Relaxed point defects in La2O3 (Ia-3)

Each is one defect in a periodic cell, named by the atoms that it adds and removes. Nearby atoms may have rearranged, and its site needn't be the most stable one. Unless it was free, the lattice is the bulk crystal's, which may come from another functional.

Hf in place of one La atom (HfLa31O48, charge +1), relaxed in r2SCAN:
80
Lattice="0 0 -11.3795 0 11.3795 0 11.3795 0 0" pbc="T T T"
La 8.587 2.442 -11.347
La 2.827 3.154 -11.338
O 9.979 10.032 -10.483
O 4.148 1.47 -10.22
O 7.314 4.207 -10.227
O 1.583 7.218 -10.239
O 10.48 1.397 -10.037
O 1.345 10.48 -9.984
O 1.161 4.148 -9.912
O 6.866 7.295 -9.938
O 4.448 9.798 -9.938
O 7.217 1.143 -9.8
O 4.225 4.523 -9.792
O 9.936 6.929 -9.802
La 5.717 2.853 -8.866
La 0.035 8.59 -8.939
La 3.153 0.044 -8.555
La 8.935 11.341 -8.592
La 2.515 5.718 -8.53
La 8.219 5.708 -8.547
La 0.042 2.828 -8.226
La 5.673 8.543 -8.224
O 9.935 4.513 -7.3
O 4.219 6.868 -7.267
O 7.168 10.226 -7.316
O 1.467 1.162 -7.233
O 4.521 1.591 -7.156
O 6.869 4.114 -7.162
O 1.155 7.312 -7.173
O 10.237 9.798 -7.22
O 9.795 1.444 -6.932
O 1.591 4.226 -6.86
O 7.265 7.16 -6.869
O 4.08 9.935 -6.871
La 11.377 0.001 -5.691
La 2.852 2.516 -5.664
La 8.544 3.16 -5.707
La 5.688 5.689 -5.694
La 11.376 5.69 -5.693
La 2.836 8.22 -5.673
La 8.527 8.864 -5.723
La 5.688 11.377 -5.69
O 7.295 1.444 -4.517
O 4.113 4.219 -4.513
O 9.784 7.154 -4.523
O 1.581 9.937 -4.454
O 1.143 1.582 -4.163
O 10.224 4.068 -4.209
O 4.51 7.262 -4.222
O 6.858 9.785 -4.228
O 4.208 1.155 -4.069
O 7.157 4.513 -4.118
O 1.441 6.865 -4.087
O 9.91 10.216 -4.149
La 5.708 2.835 -3.16
La 11.338 8.551 -3.157
La 8.861 5.66 -2.853
La 2.442 0.035 -2.792
La 3.156 5.672 -2.837
La 8.223 11.337 -2.833
La 5.656 8.529 -2.519
La 11.339 2.789 -2.446
O 1.441 4.448 -1.584
O 7.151 6.859 -1.596
O 4.16 10.238 -1.584
O 10.214 7.233 -1.473
O 10.031 0.896 -1.4
O 6.926 1.579 -1.446
O 4.51 4.083 -1.447
O 0.9 9.98 -1.35
O 4.066 7.169 -1.156
O 7.231 9.909 -1.167
O 9.795 4.162 -1.144
O 1.396 1.345 -0.9
Hf 11.378 0 -0.002
La -0.001 5.691 -0.003
La 5.692 5.688 -0.003
La 8.549 8.224 -0.045
La 2.789 8.935 -0.041
La 5.689 11.377 -0.002

Hf in place of one La atom (HfLa31O48, charge -1), loosely relaxed in r2SCAN:
80
Lattice="0 0 -11.3795 0 11.3795 0 11.3795 0 0" pbc="T T T"
La 5.653 5.697 -11.365
La 2.918 8.911 -11.358
La 5.705 11.333 -11.36
La 0.077 0.125 -11.348
La 2.731 3.147 -11.295
La 8.518 8.239 -11.344
O 4.061 1.344 -10.217
O 7.225 4.215 -10.222
O 1.597 7.255 -10.206
O 9.89 9.956 -10.212
O 4.739 9.612 -10.071
O 10.142 1.638 -9.932
O 1.047 4.272 -9.917
O 6.886 7.225 -9.898
O 7.139 1.167 -9.798
O 4.18 4.498 -9.793
O 9.933 6.913 -9.753
O 1.707 10.451 -9.656
La 5.649 2.814 -8.89
La 0.051 8.59 -8.851
Hf 2.798 0.536 -8.779
La 8.872 0.014 -8.552
La 2.478 5.701 -8.528
La 8.198 5.685 -8.541
La 0.042 2.82 -8.281
La 5.648 8.552 -8.181
O 4.241 1.453 -7.406
O 1.499 1.017 -7.301
O 9.891 4.541 -7.269
O 4.196 6.791 -7.28
O 7.181 10.229 -7.316
O 6.794 4.018 -7.155
O 1.122 7.271 -7.153
O 10.221 9.788 -7.158
O 9.811 1.449 -6.859
O 1.558 4.206 -6.846
O 7.275 7.118 -6.836
O 4.369 9.659 -6.489
La 5.666 11.357 -5.769
La 2.829 2.491 -5.722
La 8.542 3.161 -5.703
La 5.665 5.664 -5.699
La 11.35 5.689 -5.698
La 2.848 8.179 -5.654
La 8.522 8.859 -5.704
La 11.37 11.352 -5.687
O 7.283 1.469 -4.538
O 4.083 4.187 -4.547
O 9.778 7.167 -4.515
O 1.563 9.9 -4.501
O 1.14 1.597 -4.28
O 4.221 1.168 -4.179
O 10.194 4.12 -4.23
O 4.534 7.196 -4.19
O 6.87 9.811 -4.239
O 7.136 4.526 -4.105
O 1.432 6.829 -4.055
O 9.919 10.217 -4.113
La 5.676 2.827 -3.176
La 11.374 8.551 -3.143
La 2.523 0.003 -2.874
La 8.208 0.011 -2.859
La 3.169 5.655 -2.82
La 8.831 5.708 -2.844
La 11.371 2.876 -2.536
La 5.686 8.535 -2.542
O 9.937 1.2 -1.587
O 1.431 4.543 -1.56
O 7.13 6.863 -1.569
O 4.241 10.237 -1.634
O 6.854 1.576 -1.477
O 4.533 4.09 -1.455
O 10.165 7.327 -1.454
O 1.173 9.839 -1.414
O 1.6 1.503 -1.27
O 9.775 4.273 -1.166
O 4.08 7.163 -1.164
O 7.3 9.92 -1.178
La 8.509 2.542 -0.022
La 11.37 5.767 -0.014

Hf in place of one La atom (HfLa31O48, atomic moments summing to 0.4 μB), loosely relaxed in r2SCAN:
80
Lattice="0 0 -11.3795 0 11.3795 0 11.3795 0 0" pbc="T T T"
La 5.674 0 -11.367
La 8.579 2.45 -11.351
La 11.377 5.709 -11.372
La 2.818 3.156 -11.339
O 9.982 10.047 -10.487
O 4.133 1.469 -10.233
O 7.303 4.211 -10.228
O 1.592 7.229 -10.24
O 10.465 1.414 -10.05
O 1.356 10.526 -10.04
O 1.154 4.153 -9.92
O 6.869 7.294 -9.937
O 4.444 9.785 -9.928
O 7.202 1.15 -9.801
O 4.221 4.52 -9.795
O 9.933 6.912 -9.798
La 5.692 2.841 -8.862
La 0.086 8.636 -8.881
La 8.92 11.341 -8.596
La 2.5 5.712 -8.526
La 8.217 5.711 -8.542
La 3.111 11.37 -8.495
La 0.038 2.831 -8.229
La 5.676 8.553 -8.213
O 9.919 4.503 -7.294
O 4.203 6.874 -7.287
O 7.171 10.238 -7.315
O 1.477 1.243 -7.244
O 6.855 4.107 -7.161
O 1.106 7.21 -7.179
O 10.154 9.773 -7.238
O 4.521 1.591 -7.139
O 9.794 1.436 -6.956
O 1.588 4.226 -6.853
O 7.254 7.155 -6.865
O 4.19 9.928 -6.824
La 0.068 11.309 -5.766
La 5.702 0.006 -5.685
La 2.85 2.529 -5.664
La 8.542 3.149 -5.711
La 5.666 5.704 -5.698
La 11.372 5.681 -5.69
La 2.782 8.27 -5.741
La 8.524 8.863 -5.722
O 7.308 1.456 -4.5
O 4.11 4.235 -4.51
O 9.769 7.145 -4.514
O 1.599 9.925 -4.39
O 1.163 1.585 -4.172
O 10.205 4.061 -4.205
O 4.517 7.279 -4.227
O 6.871 9.794 -4.214
O 9.919 10.201 -4.163
O 4.22 1.172 -4.056
O 7.15 4.525 -4.123
O 1.428 6.87 -4.093
La 5.708 2.849 -3.159
La 11.336 8.555 -3.155
La 3.15 5.701 -2.855
La 2.442 0.043 -2.793
La 8.852 5.662 -2.85
La 8.237 11.338 -2.833
La 11.338 2.791 -2.462
La 5.652 8.539 -2.522
O 1.438 4.462 -1.596
O 7.145 6.862 -1.591
O 4.162 10.246 -1.574
O 10.208 7.236 -1.468
O 10.021 0.916 -1.417
O 6.918 1.584 -1.444
O 4.509 4.095 -1.448
O 0.883 9.988 -1.36
O 4.062 7.181 -1.159
O 7.237 9.914 -1.156
O 9.79 4.167 -1.142
O 1.388 1.365 -0.924
Hf 11.375 0.008 -0.01
La 5.681 5.698 0.001
La 8.563 8.228 -0.025
La 2.779 8.949 -0.039

Hf in place of one La atom (HfLa31O48, charge +2, atomic moments summing to 0.9 μB), loosely relaxed in r2SCAN:
80
Lattice="0 0 -11.3795 0 11.3795 0 11.3795 0 0" pbc="T T T"
La 0.007 0.076 -11.375
La 2.814 3.165 -11.359
La 8.534 8.233 -11.372
La 2.869 8.903 -11.343
O 7.248 4.24 -10.221
O 1.582 7.235 -10.187
O 9.88 9.942 -10.204
O 3.952 1.338 -10.022
O 10.2 1.607 -9.923
O 1.138 4.136 -9.93
O 6.807 7.314 -9.924
O 7.133 1.176 -9.797
O 4.209 4.499 -9.793
O 9.909 6.881 -9.765
O 4.447 9.995 -9.783
O 1.7 10.474 -9.491
La 5.669 2.842 -8.856
La 11.373 8.528 -8.825
Hf 3.375 0.001 -8.538
La 8.863 0.002 -8.536
La 2.507 5.69 -8.536
La 8.192 5.692 -8.533
La 11.377 2.851 -8.249
La 5.672 8.538 -8.218
O 1.697 0.906 -7.586
O 4.445 1.389 -7.289
O 9.91 4.499 -7.308
O 4.209 6.881 -7.276
O 7.131 10.207 -7.275
O 10.199 9.777 -7.152
O 6.806 4.063 -7.149
O 1.138 7.248 -7.142
O 3.951 10.044 -7.051
O 9.881 1.442 -6.869
O 1.582 4.147 -6.883
O 7.248 7.142 -6.853
La 2.873 2.479 -5.728
La 8.533 3.152 -5.699
La 5.676 5.694 -5.689
La 11.37 5.667 -5.685
La 2.814 8.219 -5.713
La 8.524 8.84 -5.681
La 0.012 11.304 -5.701
La 5.686 11.352 -5.693
O 7.253 1.436 -4.562
O 4.051 4.184 -4.571
O 9.802 7.149 -4.52
O 1.595 9.906 -4.494
O 1.175 1.581 -4.327
O 4.221 1.148 -4.152
O 10.194 4.096 -4.238
O 4.501 7.289 -4.232
O 6.837 9.792 -4.224
O 7.128 4.515 -4.114
O 1.459 6.85 -4.117
O 9.939 10.227 -4.124
La 5.675 2.841 -3.185
La 0.001 8.525 -3.145
La 2.522 0.001 -2.845
La 8.207 0.002 -2.848
La 3.152 5.691 -2.843
La 8.837 5.692 -2.847
La 0 2.858 -2.547
La 5.676 8.542 -2.51
O 9.937 1.156 -1.571
O 1.458 4.53 -1.576
O 7.127 6.867 -1.577
O 6.835 1.591 -1.472
O 4.498 4.094 -1.461
O 10.191 7.287 -1.456
O 4.22 10.233 -1.535
O 1.173 9.799 -1.365
O 1.594 1.476 -1.198
O 9.802 4.234 -1.171
O 4.056 7.202 -1.114
O 7.252 9.946 -1.134
La 5.689 0.033 -0.001
La 8.521 2.542 -0.012
La 5.673 5.684 -0.003
La 11.372 5.717 -0.009

Hf in place of one La atom (HfLa31O48, charge +1), relaxed in HSE06:
80
Lattice="0 0 -11.3795 0 11.3795 0 11.3795 0 0" pbc="T T T"
La 8.579 2.438 -11.354
La 2.832 3.17 -11.333
O 9.976 10.026 -10.477
O 4.153 1.475 -10.217
O 7.308 4.21 -10.224
O 1.578 7.218 -10.234
O 10.474 1.403 -10.03
O 1.351 10.474 -9.978
O 1.164 4.154 -9.907
O 6.861 7.293 -9.936
O 4.455 9.804 -9.932
O 7.217 1.147 -9.803
O 4.229 4.526 -9.788
O 9.929 6.922 -9.807
La 5.719 2.856 -8.868
La 0.026 8.58 -8.944
La 8.94 11.352 -8.583
La 3.168 0.048 -8.549
La 2.513 5.72 -8.526
La 8.21 5.706 -8.543
La 0.048 2.833 -8.213
La 5.672 8.541 -8.214
O 9.933 4.517 -7.296
O 4.221 6.865 -7.265
O 7.168 10.222 -7.312
O 1.474 1.165 -7.228
O 4.525 1.594 -7.152
O 6.863 4.118 -7.16
O 1.156 7.309 -7.172
O 10.231 9.8 -7.221
O 9.804 1.45 -6.926
O 1.593 4.229 -6.855
O 7.259 7.156 -6.867
O 4.084 9.934 -6.865
La -0.001 0 -5.693
La 5.688 0 -5.693
La 2.855 2.514 -5.661
La 8.539 3.168 -5.709
La -0.001 5.689 -5.692
La 5.688 5.689 -5.692
La 2.837 8.21 -5.676
La 8.522 8.865 -5.723
O 7.292 1.445 -4.52
O 4.116 4.222 -4.517
O 9.785 7.149 -4.53
O 1.574 9.929 -4.459
O 1.146 1.58 -4.164
O 10.222 4.069 -4.214
O 4.513 7.261 -4.225
O 6.851 9.786 -4.233
O 9.903 10.215 -4.158
O 4.209 1.157 -4.072
O 7.156 4.514 -4.121
O 1.445 6.862 -4.089
La 5.705 2.839 -3.171
La 11.33 8.546 -3.172
La 8.864 5.659 -2.859
La 2.437 0.027 -2.802
La 3.168 5.673 -2.841
La 8.208 11.331 -2.835
La 5.658 8.522 -2.517
La 11.351 2.799 -2.441
O 1.449 4.456 -1.578
O 7.148 6.852 -1.596
O 4.159 10.232 -1.582
O 6.921 1.575 -1.452
O 10.214 7.224 -1.477
O 10.026 0.904 -1.405
O 4.516 4.085 -1.448
O 0.904 9.976 -1.355
O 4.068 7.168 -1.159
O 7.223 9.904 -1.167
O 9.799 4.16 -1.15
O 1.402 1.352 -0.907
La 8.545 8.21 -0.051
Hf -0.001 0 -0.002
La 5.688 0 -0.002
La -0.001 5.689 -0.002
La 5.688 5.689 -0.003
La 2.797 8.941 -0.03

Hf in place of one La atom (HfLa31O48, atomic moments summing to 0.3 μB), relaxed in HSE06:
80
Lattice="0 0 -11.3795 0 11.3795 0 11.3795 0 0" pbc="T T T"
La 5.671 0.005 -11.369
La 8.569 2.448 -11.359
La 11.373 5.709 -11.369
La 2.826 3.167 -11.338
O 9.977 10.042 -10.48
O 4.132 1.472 -10.229
O 7.3 4.212 -10.227
O 1.584 7.232 -10.234
O 10.46 1.419 -10.047
O 1.357 10.523 -10.036
O 1.158 4.159 -9.916
O 6.864 7.292 -9.936
O 4.45 9.795 -9.92
O 7.199 1.153 -9.801
O 4.224 4.524 -9.794
O 9.926 6.908 -9.801
La 5.69 2.846 -8.865
La 0.086 8.634 -8.876
La 8.922 11.351 -8.585
La 2.501 5.715 -8.523
La 8.209 5.708 -8.543
La 3.115 11.363 -8.484
La 0.039 2.838 -8.218
La 5.675 8.551 -8.205
O 9.917 4.509 -7.292
O 4.205 6.873 -7.281
O 7.171 10.237 -7.312
O 1.479 1.245 -7.242
O 6.85 4.109 -7.159
O 1.106 7.201 -7.175
O 10.15 9.771 -7.236
O 4.522 1.59 -7.14
O 9.804 1.441 -6.954
O 7.252 7.153 -6.866
O 1.59 4.229 -6.849
O 4.198 9.927 -6.817
La 0.071 11.305 -5.772
La 5.701 0.009 -5.688
La 2.852 2.527 -5.663
La 8.541 3.157 -5.713
La 5.671 5.707 -5.692
La 11.374 5.679 -5.689
La 2.779 8.268 -5.748
La 8.517 8.863 -5.719
O 7.308 1.457 -4.505
O 4.11 4.24 -4.515
O 9.77 7.142 -4.522
O 1.593 9.921 -4.394
O 1.166 1.58 -4.174
O 10.206 4.057 -4.208
O 4.519 7.28 -4.229
O 6.861 9.796 -4.218
O 9.916 10.199 -4.172
O 4.22 1.171 -4.059
O 7.149 4.525 -4.123
O 1.433 6.868 -4.097
La 5.706 2.849 -3.167
La 11.33 8.551 -3.167
La 3.162 5.703 -2.856
La 8.856 5.66 -2.857
La 2.439 0.037 -2.801
La 8.226 11.335 -2.839
La 11.349 2.8 -2.46
La 5.654 8.532 -2.52
O 1.444 4.468 -1.592
O 7.144 6.855 -1.594
O 4.162 10.239 -1.572
O 6.914 1.581 -1.45
O 4.515 4.096 -1.45
O 10.207 7.232 -1.47
O 10.017 0.922 -1.423
O 0.888 9.981 -1.361
O 4.065 7.18 -1.158
O 7.232 9.912 -1.158
O 9.793 4.167 -1.147
O 1.393 1.368 -0.928
Hf 11.374 0.007 -0.009
La 5.683 5.695 -0.001
La 8.557 8.216 -0.029
La 2.791 8.951 -0.024

Hf in place of one La atom (HfLa31O48, charge -1), loosely relaxed in HSE06:
80
Lattice="0 0 -11.3795 0 11.3795 0 11.3795 0 0" pbc="T T T"
La 8.563 8.252 -11.374
La 5.714 11.378 -11.378
La 2.746 3.115 -11.244
Hf 0.308 0.313 -11.07
O 4.24 1.49 -10.262
O 7.288 4.231 -10.229
O 1.581 7.216 -10.221
O 9.82 9.924 -10.176
O 10.339 1.43 -10.036
O 1.342 10.343 -9.953
O 1.118 4.242 -9.89
O 6.845 7.31 -9.929
O 4.471 9.836 -9.923
O 7.215 1.16 -9.798
O 4.199 4.516 -9.773
O 9.924 6.88 -9.801
La 5.724 2.854 -8.887
La 11.361 8.571 -8.921
La 3.116 0.135 -8.635
La 8.891 11.34 -8.554
La 2.495 5.727 -8.526
La 8.211 5.704 -8.544
La 0.137 2.744 -8.265
La 5.651 8.572 -8.206
O 9.922 4.555 -7.291
O 4.223 6.87 -7.264
O 7.151 10.221 -7.286
O 4.515 1.608 -7.179
O 6.868 4.115 -7.159
O 1.15 7.287 -7.15
O 1.49 1.118 -7.138
O 10.232 9.791 -7.139
O 9.834 1.459 -6.908
O 1.607 4.2 -6.864
O 7.263 7.165 -6.855
O 4.089 9.92 -6.822
La 11.376 0.001 -5.667
La 2.853 2.496 -5.655
La 8.568 3.177 -5.73
La 5.689 5.688 -5.691
La 11.377 5.68 -5.708
La 2.832 8.209 -5.676
La 8.534 8.866 -5.688
La 5.671 11.377 -5.701
O 7.312 1.451 -4.534
O 4.115 4.221 -4.511
O 9.79 7.149 -4.527
O 1.58 9.926 -4.497
O 1.159 1.579 -4.164
O 10.219 4.092 -4.229
O 4.525 7.264 -4.216
O 6.853 9.793 -4.23
O 4.23 1.15 -4.093
O 7.163 4.523 -4.115
O 1.45 6.844 -4.067
O 9.917 10.215 -4.097
La 5.701 2.833 -3.168
La 0.004 8.563 -3.128
La 8.251 0.004 -2.814
La 3.176 5.651 -2.81
La 8.864 5.691 -2.847
La 2.463 11.362 -2.806
La 11.341 2.827 -2.488
La 5.692 8.533 -2.515
O 9.927 1.203 -1.554
O 7.149 6.851 -1.588
O 4.243 10.232 -1.589
O 6.883 1.581 -1.456
O 4.556 4.089 -1.46
O 1.458 4.471 -1.545
O 10.212 7.281 -1.463
O 1.205 9.82 -1.458
O 4.093 7.152 -1.159
O 7.281 9.917 -1.166
O 9.789 4.24 -1.148
O 1.428 1.344 -1.039
La 8.57 2.461 -0.016
La 0.002 5.715 -0.004
La 5.677 5.671 -0.003
La 2.826 8.892 -0.041

F in place of one O atom (FLa32O47, atomic moments summing to 0.4 μB), relaxed in r2SCAN:
80
Lattice="0 0 -11.3795 0 11.3795 0 11.3795 0 0" pbc="T T T"
La 5.695 0.014 -11.375
La 8.505 2.51 -11.359
La 0.017 5.703 -11.355
O 4.083 1.471 -10.236
O 7.274 4.235 -10.233
O 1.601 7.149 -10.233
O 9.804 9.923 -10.234
O 10.215 1.577 -9.926
O 1.171 4.082 -9.914
O 4.219 4.569 -9.91
O 6.866 7.278 -9.941
O 4.534 9.798 -9.938
O 7.149 1.15 -9.801
O 9.932 6.857 -9.799
O 1.465 10.218 -9.807
La 0.028 8.511 -8.881
La 5.638 2.91 -8.843
La 8.847 -0.001 -8.557
La 2.573 5.628 -8.492
La 8.219 5.68 -8.545
La 3.191 11.365 -8.549
La -0.001 2.844 -8.201
La 5.696 8.53 -8.227
O 1.492 1.169 -7.26
O 9.92 4.524 -7.276
O 4.22 6.921 -7.303
O 7.167 10.202 -7.279
O 4.6 1.489 -7.192
O 6.932 4.078 -7.175
O 1.163 7.271 -7.151
O 10.237 9.778 -7.164
O 7.273 7.137 -6.882
O 4.108 9.911 -6.86
O 9.813 1.428 -6.85
O 1.501 4.212 -6.818
La 3.002 2.615 -5.856
La 5.629 5.621 -5.776
La 11.363 11.299 -5.787
La 8.537 3.159 -5.696
La 11.372 5.695 -5.7
La 2.854 8.211 -5.708
La 8.515 8.833 -5.702
La 5.695 11.353 -5.698
O 7.271 1.446 -4.529
O 4.089 4.221 -4.475
O 9.782 7.155 -4.523
O 1.594 9.967 -4.532
F 1.114 1.648 -4.268
O 10.233 4.083 -4.215
O 4.513 7.269 -4.248
O 6.87 9.777 -4.234
O 4.191 1.177 -4.146
O 7.152 4.505 -4.123
O 1.45 6.874 -4.107
O 9.934 10.236 -4.141
La 5.683 2.846 -3.179
La 0 8.54 -3.177
La 8.209 0 -2.856
La 3.172 5.703 -2.856
La 8.845 5.7 -2.865
La 2.572 11.35 -2.831
La 5.702 8.52 -2.545
La 11.321 2.913 -2.442
O 9.917 1.172 -1.588
O 1.442 4.543 -1.583
O 7.166 6.863 -1.614
O 4.227 10.229 -1.62
O 6.849 1.581 -1.467
O 4.531 4.111 -1.486
O 10.227 7.278 -1.468
O 1.183 9.799 -1.472
O 1.583 1.469 -1.243
O 9.795 4.224 -1.159
O 4.116 7.166 -1.186
O 7.277 9.922 -1.172
La 0.008 0.002 -0.005
La 2.856 3.186 -0.023
La 5.698 5.694 -0.028
La 8.54 8.212 -0.011
La 2.858 8.845 0.001

F in place of one O atom (FLa64O95, charge +1), relaxed in r2SCAN:
160
Lattice="-11.3795 -11.3795 0 -11.3795 0 -11.3795 0 -11.3795 -11.3795" pbc="T T T"
O -12.971 -12.84 -21.595
O -15.909 -15.486 -21.3
O -18.53 -18.225 -21.178
La -14.555 -17.067 -19.913
La -13.916 -11.38 -19.928
La -17.069 -14.226 -19.59
La -11.382 -8.539 -19.58
O -18.529 -15.911 -18.656
O -15.605 -12.544 -18.651
O -9.903 -10.219 -18.604
O -18.217 -21.153 -18.538
O -15.915 -18.649 -18.534
O -12.537 -12.974 -18.534
O -21.158 -18.547 -18.226
O -15.482 -15.603 -18.226
O -12.951 -9.945 -18.218
La -11.414 -11.469 -17.152
La -14.231 -19.58 -17.068
La -22.752 -17.069 -17.071
La -17.061 -17.059 -17.069
La -11.387 -17.057 -17.074
La -19.914 -14.555 -17.074
La -14.245 -13.901 -17.059
La -8.447 -8.833 -17.146
O -15.507 -21.294 -15.905
O -18.655 -18.532 -15.931
O -12.966 -15.592 -15.901
O -9.789 -12.795 -15.905
O -15.486 -9.915 -15.911
O -12.545 -18.641 -15.608
O -18.229 -15.484 -15.604
O -15.908 -12.962 -15.602
F -10.256 -9.755 -15.623
O -12.505 -7.308 -15.594
O -15.615 -18.232 -15.475
O -21.296 -15.914 -15.487
O -9.919 -15.886 -15.486
O -12.83 -12.517 -15.504
O -7.212 -10.204 -15.505
La -17.078 -19.91 -14.55
La -11.382 -14.219 -14.55
La -19.584 -17.061 -14.229
La -13.9 -17.065 -14.22
La -14.555 -11.374 -14.227
La -8.816 -11.437 -14.177
La -3.178 -11.377 -14.221
La -13.897 -5.679 -14.229
La -11.382 -19.907 -13.9
La -17.065 -14.225 -13.889
La -5.677 -14.234 -13.901
La -11.435 -8.47 -13.805
O -12.85 -21.591 -12.962
O -9.918 -18.221 -12.963
O -15.607 -15.909 -12.957
O -18.53 -12.542 -12.959
O -7.154 -12.541 -12.973
O -12.84 -10.206 -12.961
O -9.928 -6.838 -12.957
O -12.533 -15.475 -12.844
O -21.602 -12.964 -12.84
O -10.196 -12.966 -12.84
O -15.911 -9.8 -12.845
O -4.54 -9.79 -12.842
O -6.856 -7.264 -12.848
O -12.542 -4.106 -12.842
O -9.794 -9.913 -12.606
O -12.967 -18.527 -12.539
O -18.659 -15.604 -12.543
O -7.264 -15.604 -12.541
O -15.479 -12.838 -12.542
O -4.108 -12.845 -12.539
O -12.956 -7.156 -12.532
La -11.385 -22.754 -11.384
La -8.536 -19.581 -11.383
La -11.386 -17.07 -11.377
La -14.223 -14.552 -11.379
La -19.913 -13.894 -11.383
La -8.529 -13.915 -11.36
La -17.069 -11.384 -11.379
La -11.377 -11.387 -11.373
La -5.682 -11.378 -11.372
La -14.241 -8.877 -11.368
La -2.849 -8.853 -11.379
La -8.528 -8.2 -11.386
La -11.374 -5.668 -11.365
La -5.691 -5.681 -11.374
La -14.225 -3.174 -11.378
O -9.794 -15.61 -10.216
O -12.956 -12.839 -10.225
O -18.655 -9.917 -10.218
O -7.282 -9.916 -10.232
O -15.48 -7.156 -10.222
O -4.113 -7.151 -10.219
O -9.797 -4.221 -10.217
O -10.224 -18.659 -9.91
O -15.907 -15.484 -9.914
O -18.234 -12.962 -9.912
O -6.847 -12.965 -9.919
O -12.533 -9.799 -9.923
O -1.168 -9.795 -9.908
O -10.216 -7.273 -9.925
O -12.845 -15.909 -9.792
O -9.917 -12.542 -9.799
O -15.602 -10.22 -9.797
O -4.232 -10.221 -9.796
O -7.16 -6.852 -9.797
O -12.841 -4.528 -9.795
O -9.918 -1.151 -9.786
La -11.383 -14.229 -8.861
La -17.061 -8.525 -8.881
La -5.693 -8.531 -8.864
La -11.376 -2.851 -8.877
La -8.86 -17.068 -8.54
La -19.582 -11.387 -8.544
La -13.892 -11.38 -8.531
La -8.208 -11.377 -8.535
La -8.864 -5.687 -8.531
La -3.173 -5.695 -8.535
La -11.38 -8.528 -8.208
La -5.685 -2.85 -8.207
O -15.606 -12.539 -7.268
O -9.919 -10.215 -7.279
O -1.457 -6.863 -7.269
O -12.847 -6.845 -7.273
O -7.155 -4.526 -7.27
O -10.222 -15.496 -7.154
O -12.543 -12.965 -7.154
O -6.852 -9.794 -7.157
O -10.216 -4.087 -7.152
O -4.525 -7.282 -7.149
O -7.274 -12.844 -6.854
O -12.967 -9.911 -6.85
O -4.101 -4.229 -6.852
O -7.272 -1.457 -6.853
O -9.799 -7.144 -6.85
La -14.22 -13.9 -5.692
La -11.378 -11.379 -5.691
La -5.697 -11.376 -5.692
La -8.538 -8.86 -5.69
La -2.842 -8.212 -5.686
La -5.687 -5.688 -5.693
La -8.526 -3.17 -5.689
La -5.682 -0.012 -5.689
O -9.796 -12.846 -4.529
O -7.271 -7.146 -4.531
O -1.584 -4.24 -4.533
O -10.22 -9.797 -4.227
O -6.846 -4.099 -4.23
O -4.535 -1.583 -4.23
O -12.847 -12.542 -4.104
O -7.152 -10.213 -4.107
O -4.212 -6.847 -4.112
La -11.378 -14.223 -3.175
La -5.688 -8.527 -3.174
La -8.86 -11.379 -2.845
La -8.208 -5.683 -2.848
O -4.219 -4.532 -1.594
O -6.851 -7.268 -1.467
O -9.8 -9.913 -1.161
La -5.685 -5.692 -0.006

F in place of one O atom (FLa32O47, charge +1), loosely relaxed in HSE06:
80
Lattice="0 0 -11.3795 0 11.3795 0 11.3795 0 0" pbc="T T T"
La 8.518 2.501 -11.368
La 0.005 5.708 -11.362
La 2.851 8.852 -11.368
La 5.697 11.377 -11.377
O 4.099 1.459 -10.23
O 7.276 4.226 -10.227
O 1.587 7.154 -10.218
O 9.798 9.92 -10.228
O 10.222 1.578 -9.918
O 1.162 4.1 -9.918
O 6.85 7.269 -9.923
O 4.526 9.794 -9.922
O 7.153 1.156 -9.802
O 4.227 4.527 -9.806
O 9.919 6.852 -9.794
O 1.461 10.227 -9.793
La 5.7 2.856 -8.89
La 0.005 8.522 -8.885
La 8.854 11.375 -8.556
La 2.517 5.692 -8.54
La 8.202 5.686 -8.538
La 3.181 11.372 -8.547
La 0.003 2.843 -8.199
La 5.689 8.528 -8.21
O 9.924 4.518 -7.271
O 4.227 6.85 -7.273
O 7.15 10.217 -7.275
O 1.475 1.162 -7.227
O 4.544 1.608 -7.166
O 6.852 4.1 -7.157
O 1.159 7.276 -7.152
O 10.222 9.78 -7.161
O 1.605 4.22 -6.85
O 7.277 7.15 -6.855
O 4.105 9.922 -6.859
O 9.806 1.434 -6.848
La 2.943 2.545 -5.777
La 11.334 11.28 -5.784
La 8.533 3.171 -5.695
La 0.004 5.69 -5.692
La 5.702 5.696 -5.695
La 2.85 8.202 -5.698
La 8.514 8.853 -5.691
La 5.691 11.366 -5.696
O 4.111 4.227 -4.552
O 7.256 1.457 -4.534
O 9.793 7.146 -4.53
O 1.586 9.96 -4.526
F 1.121 1.634 -4.251
O 10.246 4.072 -4.219
O 4.529 7.274 -4.23
O 6.845 9.791 -4.235
O 4.169 1.175 -4.129
O 7.162 4.521 -4.107
O 1.463 6.864 -4.108
O 9.923 10.226 -4.133
La 5.686 2.844 -3.181
La 11.378 8.533 -3.176
La 8.195 0.001 -2.853
La 8.865 5.7 -2.851
La 3.181 5.697 -2.848
La 2.564 11.313 -2.794
La 5.702 8.518 -2.513
La 11.315 2.917 -2.418
O 9.912 1.174 -1.585
O 1.448 4.542 -1.579
O 7.158 6.845 -1.596
O 4.226 10.217 -1.596
O 6.844 1.58 -1.467
O 4.523 4.106 -1.474
O 10.219 7.278 -1.464
O 1.177 9.788 -1.459
O 1.582 1.464 -1.229
O 9.801 4.224 -1.152
O 4.105 7.152 -1.167
O 7.274 9.918 -1.17
La 2.848 3.182 -0.007
La 5.69 5.692 -0.007
La 8.53 8.201 -0.002
La 11.377 11.377 -0.002
